Relaxed crystal structures

MgNi2W3O12 (P2/c), relaxed in r2SCAN+U:
{"group": "P2/c", "cell": {"a": 13.908, "b": 5.676, "c": 4.922, "beta": 90.17}, "sites": [["Mg", "2e", 0, 0.1705, 0.25], ["Ni", "4g", 0.3344, 0.158, 0.2485], ["W", "2f", 0.5, 0.6798, 0.25], ["W", "4g", 0.1685, 0.6812, 0.2453], ["O", "4g", 0.0818, 0.1227, 0.5981], ["O", "4g", 0.4145, 0.1227, 0.5959], ["O", "4g", 0.746, 0.1227, 0.5987], ["O", "4g", 0.0956, 0.3938, 0.0615], ["O", "4g", 0.4274, 0.392, 0.0672], ["O", "4g", 0.7591, 0.3907, 0.0713]]}
